Relaxed structures: R-3 ZnPdF6(01-12) on Pnnm FeSe2(010)

2 cells of ZnPdF6(01-12) on 3 of FeSe2(010), with [2-1-10] along [100]; the film is strained by +0.2% and −1.9% in the plane and +0.5% along its normal. The learned potential PET-MAD placed the film on the substrate, for up to three pairs of terminations. DFT then relaxed up to 6 Å on each side of the interface, with the rest of the substrate held and the rest of the film rigid, and the same atoms of each slab alone.

The interface (72 F, 24 Fe, 12 Pd, 48 Se and 12 Zn atoms), relaxed in r2SCAN+rVV10:
168
Lattice="0 4.7704 0 -10.7149 0 0 0 0 60.48" pbc="T T F"
Se -7.144 3.744 7.927
Se -3.573 3.744 7.927
Se -0.001 3.744 7.927
Fe -8.931 2.478 8.827
Fe -5.359 2.478 8.827
Fe -1.788 2.478 8.827
Se -7.145 1.02 9.403
Se -3.573 1.02 9.403
Se -0.001 1.02 9.403
Se -8.931 3.416 10.836
Se -5.359 3.416 10.836
Se -1.788 3.416 10.836
Fe -7.145 4.764 11.589
Fe -3.573 4.764 11.589
Fe -0.001 4.764 11.589
Se -8.931 1.367 12.337
Se -5.359 1.367 12.337
Se -1.788 1.367 12.337
Se -7.143 3.752 13.705
Se -3.572 3.752 13.705
Se 0 3.752 13.705
Fe -8.929 2.385 14.456
Fe -5.357 2.385 14.456
Fe -1.786 2.385 14.456
Se -7.143 1.018 15.206
Se -3.572 1.018 15.206
Se 0 1.018 15.206
Se -8.929 3.403 16.578
Se -5.357 3.403 16.578
Se -1.786 3.403 16.578
Fe -7.143 0 17.328
Fe -3.572 0 17.328
Fe 0 0 17.328
Se -8.929 1.367 18.078
Se -5.357 1.367 18.078
Se -1.786 1.367 18.078
Se -7.143 3.752 19.45
Se -3.572 3.752 19.45
Se 0 3.752 19.45
Fe -8.929 2.385 20.2
Fe -5.357 2.385 20.2
Fe -1.786 2.385 20.2
Se -7.143 1.018 20.951
Se -3.572 1.018 20.951
Se 0 1.018 20.951
Se -8.929 3.403 22.323
Se -5.357 3.403 22.323
Se -1.786 3.403 22.323
Fe -7.143 0 23.073
Fe -3.572 0 23.073
Fe 0 0 23.073
Se -8.929 1.367 23.823
Se -5.357 1.367 23.823
Se -1.786 1.367 23.823
Se -0.008 3.744 25.172
Se -7.146 3.753 25.214
Se -3.589 3.758 25.201
Fe -8.941 2.378 25.937
Fe -1.801 2.38 25.924
Fe -5.364 2.377 25.966
Se -7.151 1.013 26.721
Se -3.586 1.011 26.708
Se -0.024 1.021 26.65
Se -8.984 3.383 28.089
Se -1.786 3.369 28.053
Se -5.375 3.35 28.188
Fe -0.071 0.085 28.679
Fe -7.172 0.07 28.832
Fe -3.498 0.052 28.807
Se -9.03 1.385 29.508
Se -5.356 1.336 29.603
Se -1.754 1.42 29.559
F -3.434 4.063 30.501
F -7.663 4.062 30.55
F -0.523 2.996 31.827
F -3.206 2.128 32.093
F -5.825 2.982 32.119
F -8.53 2.219 32.186
Pd -2.229 3.777 32.485
Pd -7.517 3.808 32.586
F -1.215 0.638 32.867
Zn -4.803 1.475 32.946
Zn -10.272 1.596 32.9
F -9.259 4.637 32.942
F -6.554 0.655 32.992
F -3.883 4.549 33.177
F -1.764 3.181 34.478
F -7.302 3.268 34.487
F -9.92 2.375 34.626
F -4.605 2.381 34.648
F -10.679 0.056 35.722
F -5.334 0.052 35.732
F -8.059 0.809 35.763
F -2.71 0.797 35.765
Zn -1.68 3.93 36.267
Zn -7.04 3.955 36.329
Pd -9.711 1.578 36.361
Pd -4.353 1.577 36.366
F -6.017 2.341 36.916
F -0.659 2.341 36.916
F -8.751 3.124 36.934
F -3.394 3.124 36.934
F -9.466 0.816 38.1
F -4.109 0.816 38.1
F -6.816 4.71 38.2
F -1.459 4.71 38.2
F -7.53 2.402 39.365
F -2.173 2.402 39.365
F -10.265 3.189 39.378
F -4.908 3.189 39.378
Zn -9.252 1.572 39.952
Zn -3.894 1.572 39.952
Pd -6.571 3.956 39.951
Pd -1.214 3.956 39.951
F -5.611 0.739 40.536
F -0.254 0.739 40.536
F -8.234 4.726 40.518
F -2.877 4.726 40.518
F -6.326 3.201 41.702
F -0.969 3.201 41.702
F -9.034 2.325 41.802
F -3.676 2.325 41.802
F -9.747 0.017 42.967
F -4.39 0.017 42.967
F -7.125 0.804 42.98
F -1.768 0.804 42.98
Pd -8.789 1.571 43.553
Pd -3.431 1.571 43.553
Zn -6.111 3.957 43.554
Zn -0.754 3.957 43.554
F -10.452 2.341 44.12
F -5.094 2.341 44.12
F -7.829 3.124 44.138
F -2.471 3.124 44.138
F -8.544 0.816 45.304
F -3.186 0.816 45.304
F -5.894 4.71 45.404
F -0.536 4.71 45.404
F -6.607 2.402 46.569
F -1.25 2.402 46.569
F -9.342 3.189 46.583
F -3.985 3.189 46.583
Pd -5.649 3.952 47.145
Pd -0.291 3.952 47.145
Zn -8.323 1.585 47.194
Zn -2.966 1.585 47.194
F -7.306 4.724 47.737
F -1.948 4.724 47.737
F -10.032 0.718 47.76
F -4.674 0.718 47.76
F -5.402 3.129 48.864
F -0.045 3.129 48.864
F -8.091 2.325 49.05
F -2.733 2.325 49.05
F -8.869 0.03 50.303
F -3.511 0.03 50.303
F -6.183 0.759 50.301
F -0.826 0.759 50.301
Zn -10.555 3.862 50.662
Zn -5.197 3.862 50.662
Pd -7.85 1.564 50.855
Pd -2.493 1.564 50.855
F -9.496 2.396 51.433
F -4.138 2.396 51.433
F -6.827 3.096 51.427
F -1.47 3.096 51.427
F -7.638 0.835 52.552
F -2.281 0.835 52.552

The strained slab of R-3 ZnPdF6(01-12) alone (72 F, 12 Pd and 12 Zn atoms), relaxed in r2SCAN+rVV10:
96
Lattice="0 4.7704 0 -10.7149 0 0 0 0 35.84" pbc="T T F"
F -7.858 4.738 7.125
F -2.501 4.739 7.125
F -5.989 3.186 8.244
F -0.633 3.186 8.244
F -8.65 2.478 8.268
F -3.293 2.479 8.268
Pd -7.633 4.016 8.825
Pd -2.276 4.016 8.825
Zn -10.289 1.72 9.022
Zn -4.931 1.72 9.022
F -9.294 0.055 9.374
F -3.937 0.054 9.374
F -6.617 0.786 9.365
F -1.26 0.787 9.365
F -7.382 3.276 10.631
F -2.024 3.277 10.631
F -10.073 2.462 10.816
F -4.716 2.462 10.816
F -5.446 0.108 11.924
F -0.089 0.107 11.924
F -8.181 0.874 11.948
F -2.824 0.874 11.948
Pd -9.836 1.645 12.534
Pd -4.478 1.645 12.534
Zn -7.162 4.012 12.478
Zn -1.804 4.012 12.478
F -6.142 2.408 13.087
F -0.784 2.408 13.087
F -8.876 3.191 13.105
F -3.519 3.191 13.105
F -9.591 0.883 14.271
F -4.234 0.883 14.271
F -6.941 0.007 14.371
F -1.584 0.007 14.371
F -7.655 2.469 15.536
F -2.297 2.469 15.536
F -10.39 3.256 15.549
F -5.032 3.256 15.549
Zn -9.376 1.639 16.123
Zn -4.019 1.639 16.123
Pd -6.696 4.023 16.122
Pd -1.339 4.023 16.122
F -8.359 0.022 16.689
F -3.002 0.022 16.689
F -5.736 0.806 16.707
F -0.378 0.806 16.707
F -6.451 3.268 17.873
F -1.094 3.268 17.873
F -9.159 2.392 17.973
F -3.801 2.392 17.973
F -9.872 0.084 19.138
F -4.515 0.084 19.138
F -7.25 0.87 19.151
F -1.892 0.87 19.151
Pd -8.913 1.638 19.724
Pd -3.556 1.638 19.724
Zn -6.236 4.024 19.725
Zn -0.878 4.024 19.725
F -10.576 2.408 20.291
F -5.219 2.408 20.291
F -7.953 3.191 20.309
F -2.596 3.191 20.309
F -8.668 0.883 21.475
F -3.311 0.883 21.475
F -6.018 0.007 21.575
F -0.661 0.007 21.575
F -6.732 2.469 22.74
F -1.374 2.469 22.74
F -9.467 3.256 22.753
F -4.109 3.256 22.753
Pd -5.773 4.018 23.316
Pd -0.416 4.018 23.316
Zn -8.448 1.652 23.365
Zn -3.09 1.652 23.365
F -7.431 0.021 23.908
F -2.073 0.021 23.908
F -10.156 0.785 23.931
F -4.799 0.785 23.931
F -5.527 3.196 25.034
F -0.17 3.196 25.034
F -8.215 2.391 25.221
F -2.858 2.391 25.221
F -8.993 0.097 26.474
F -3.636 0.097 26.474
F -6.308 0.826 26.472
F -0.951 0.826 26.472
Zn -10.68 3.929 26.833
Zn -5.322 3.929 26.833
Pd -7.975 1.631 27.026
Pd -2.617 1.631 27.026
F -9.62 2.463 27.604
F -4.263 2.463 27.604
F -6.952 3.163 27.597
F -1.595 3.163 27.597
F -7.763 0.902 28.722
F -2.405 0.902 28.722
